Relaxed structures: Ba6ZrS8

One point defect at a time was put into Ba6ZrS8: S vacancy (6-fold site); S vacancy (5-fold site); Ba vacancy. The perfect cell has 30 atoms. Its lattice was held, and the atoms relaxed.

Ba6ZrS8 (Fm-3m), relaxed in PBEsol:
{"group": "Fm-3m", "cell": {"a": 12.403}, "sites": [["Ba", "24d", 0, 0.25, 0.25], ["S", "8c", 0.25, 0.25, 0.25], ["S", "24e", 0, 0, 0.2105], ["Zr", "4a", 0, 0, 0]]}

Ba6ZrS8 (Fm-3m), relaxed in r2SCAN+D3(BJ)-ATM:
{"group": "Fm-3m", "cell": {"a": 12.528}, "sites": [["Ba", "24d", 0, 0.25, 0.25], ["S", "8c", 0.25, 0.25, 0.25], ["S", "24e", 0, 0, 0.2102], ["Zr", "4a", 0, 0, 0]]}

A neutral S vacancy (6-fold site) in Ba6ZrS8 (Fm-3m), 30-atom cell, spin-polarized, relaxed in r2SCAN:
{"group": "P-4m2", "cell": {"a": 8.896, "c": 12.581}, "sites": [["Ba", "2e", 0, 0, 0.2496], ["Ba", "2f", 0.5, 0.5, 0.2492], ["Ba", "4h", 0.2498, 0.2498, 0], ["Ba", "4i", 0.2496, 0.2496, 0.5], ["S", "1a", 0, 0, 0], ["S", "1b", 0.5, 0.5, 0], ["S", "1d", 0, 0, 0.5], ["S", "2g", 0, 0.5, 0.0408], ["S", "2g", 0, 0.5, 0.4607], ["S", "8l", 0.2104, 0.2904, 0.2508], ["Zr", "2g", 0, 0.5, 0.2499]]}

A neutral S vacancy (6-fold site) in Ba6ZrS8 (Fm-3m), 30-atom cell, spin-polarized, relaxed in PBEsol:
{"group": "P-4m2", "cell": {"a": 8.77, "c": 12.403}, "sites": [["Ba", "2e", 0, 0, 0.2491], ["Ba", "2f", 0.5, 0.5, 0.2476], ["Ba", "4h", 0.2496, 0.2496, 0], ["Ba", "4i", 0.2485, 0.2485, 0.5], ["S", "1a", 0, 0, 0], ["S", "1b", 0.5, 0.5, 0], ["S", "1d", 0, 0, 0.5], ["S", "2g", 0, 0.5, 0.0404], ["S", "2g", 0, 0.5, 0.4624], ["S", "8l", 0.2119, 0.2895, 0.2513], ["Zr", "2g", 0, 0.5, 0.2501]]}

A neutral S vacancy (6-fold site) in Ba6ZrS8 (Fm-3m), 30-atom cell, spin-polarized, relaxed in r2SCAN+D3(BJ)-ATM:
{"group": "P-4m2", "cell": {"a": 8.859, "c": 12.528}, "sites": [["Ba", "2e", 0, 0, 0.2495], ["Ba", "2f", 0.5, 0.5, 0.2491], ["Ba", "4h", 0.2498, 0.2498, 0], ["Ba", "4i", 0.2497, 0.2497, 0.5], ["S", "1a", 0, 0, 0], ["S", "1b", 0.5, 0.5, 0], ["S", "1d", 0, 0, 0.5], ["S", "2g", 0, 0.5, 0.0403], ["S", "2g", 0, 0.5, 0.4616], ["S", "8l", 0.2111, 0.2899, 0.2509], ["Zr", "2g", 0, 0.5, 0.2499]]}

A neutral S vacancy (5-fold site) in Ba6ZrS8 (Fm-3m), 30-atom cell, spin-polarized, relaxed in r2SCAN:
{"group": "Amm2", "cell": {"a": 12.581, "b": 12.581, "c": 12.581}, "sites": [["Ba", "4c", 0.2421, 0, 0.2469], ["Ba", "4c", 0.2455, 0, 0.75], ["Ba", "4d", 0, 0.2491, 0.7485], ["Ba", "4e", 0.5, 0.2486, 0.7497], ["Ba", "8f", 0.2496, 0.2498, 0.9987], ["S", "2a", 0, 0, 0.2107], ["S", "2a", 0, 0, 0.7873], ["S", "2b", 0.5, 0, 0.7225], ["S", "4c", 0.2105, 0, 0.9991], ["S", "4c", 0.2952, 0, 0.4968], ["S", "4d", 0, 0.2101, 0.9986], ["S", "4e", 0.5, 0.2058, 0.4993], ["S", "8f", 0.2518, 0.249, 0.2488], ["Zr", "2a", 0, 0, 0.9977], ["Zr", "2b", 0.5, 0, 0.5237]]}

A neutral S vacancy (5-fold site) in Ba6ZrS8 (Fm-3m), 30-atom cell, spin-polarized, relaxed in PBEsol:
{"group": "Amm2", "cell": {"a": 12.403, "b": 12.403, "c": 12.403}, "sites": [["Ba", "4c", 0.2413, 0, 0.2467], ["Ba", "4c", 0.2451, 0, 0.7498], ["Ba", "4d", 0, 0.2489, 0.7484], ["Ba", "4e", 0.5, 0.248, 0.7501], ["Ba", "8f", 0.2495, 0.2499, 0.9988], ["S", "2a", 0, 0, 0.2105], ["S", "2a", 0, 0, 0.7868], ["S", "2b", 0.5, 0, 0.7239], ["S", "4c", 0.2114, 0, 0.999], ["S", "4c", 0.295, 0, 0.496], ["S", "4d", 0, 0.2108, 0.9985], ["S", "4e", 0.5, 0.2064, 0.4995], ["S", "8f", 0.2517, 0.249, 0.2488], ["Zr", "2a", 0, 0, 0.9975], ["Zr", "2b", 0.5, 0, 0.525]]}

A neutral S vacancy (5-fold site) in Ba6ZrS8 (Fm-3m), 30-atom cell, spin-polarized, relaxed in r2SCAN+D3(BJ)-ATM:
{"group": "Amm2", "cell": {"a": 12.528, "b": 12.528, "c": 12.528}, "sites": [["Ba", "4c", 0.2428, 0, 0.2471], ["Ba", "4c", 0.2457, 0, 0.7499], ["Ba", "4d", 0, 0.2491, 0.7485], ["Ba", "4e", 0.5, 0.2493, 0.7497], ["Ba", "8f", 0.2495, 0.2499, 0.9987], ["S", "2a", 0, 0, 0.2113], ["S", "2a", 0, 0, 0.7869], ["S", "2b", 0.5, 0, 0.723], ["S", "4c", 0.2111, 0, 0.9992], ["S", "4c", 0.2946, 0, 0.4968], ["S", "4d", 0, 0.2106, 0.9986], ["S", "4e", 0.5, 0.2065, 0.4994], ["S", "8f", 0.2518, 0.249, 0.2488], ["Zr", "2a", 0, 0, 0.9978], ["Zr", "2b", 0.5, 0, 0.5235]]}

A neutral Ba vacancy in Ba6ZrS8 (Fm-3m), 30-atom cell, spin-polarized, relaxed in r2SCAN:
{"group": "C2/m", "cell": {"a": 12.581, "b": 12.581, "c": 12.581, "beta": 90.0}, "sites": [["Ba", "2a", 0, 0, 0], ["Ba", "2b", 0, 0.5, 0], ["Ba", "2d", 0, 0.5, 0.5], ["Ba", "4e", 0.25, 0.25, 0], ["Ba", "4f", 0.25, 0.25, 0.5], ["Ba", "8j", 0.0016, 0.2441, 0.2545], ["S", "4g", 0, 0.2492, 0], ["S", "4h", 0, 0.2599, 0.5], ["S", "4i", 0.0351, 0.5, 0.752], ["S", "4i", 0.0517, 0, 0.2416], ["S", "4i", 0.2443, 0.5, 0.5508], ["S", "4i", 0.2484, 0.5, 0.9648], ["S", "8j", 0.2462, 0.2902, 0.7518], ["Zr", "4i", 0.2423, 0.5, 0.7562]]}

A neutral Ba vacancy in Ba6ZrS8 (Fm-3m), 30-atom cell, spin-polarized, relaxed in PBEsol:
{"group": "C2/m", "cell": {"a": 12.403, "b": 12.403, "c": 12.403, "beta": 90.0}, "sites": [["Ba", "2a", 0, 0, 0], ["Ba", "2b", 0, 0.5, 0], ["Ba", "2d", 0, 0.5, 0.5], ["Ba", "4e", 0.25, 0.25, 0], ["Ba", "4f", 0.25, 0.25, 0.5], ["Ba", "8j", 0.0017, 0.2436, 0.2546], ["S", "4g", 0, 0.2495, 0], ["S", "4h", 0, 0.2593, 0.5], ["S", "4i", 0.0338, 0.5, 0.7525], ["S", "4i", 0.0509, 0, 0.2399], ["S", "4i", 0.2435, 0.5, 0.5494], ["S", "4i", 0.2481, 0.5, 0.9653], ["S", "8j", 0.2463, 0.2894, 0.7514], ["Zr", "4i", 0.2424, 0.5, 0.7547]]}

A neutral Ba vacancy in Ba6ZrS8 (Fm-3m), 30-atom cell, spin-polarized, relaxed in r2SCAN+D3(BJ)-ATM:
{"group": "C2/m", "cell": {"a": 12.528, "b": 12.528, "c": 12.528, "beta": 90.0}, "sites": [["Ba", "2a", 0, 0, 0], ["Ba", "2b", 0, 0.5, 0], ["Ba", "2d", 0, 0.5, 0.5], ["Ba", "4e", 0.25, 0.25, 0], ["Ba", "4f", 0.25, 0.25, 0.5], ["Ba", "8j", 0.0014, 0.2442, 0.2544], ["S", "4g", 0, 0.2492, 0], ["S", "4h", 0, 0.2593, 0.5], ["S", "4i", 0.0347, 0.5, 0.7519], ["S", "4i", 0.0508, 0, 0.2425], ["S", "4i", 0.2452, 0.5, 0.5499], ["S", "4i", 0.2486, 0.5, 0.9652], ["S", "8j", 0.2464, 0.2897, 0.7518], ["Zr", "4i", 0.2426, 0.5, 0.7561]]}
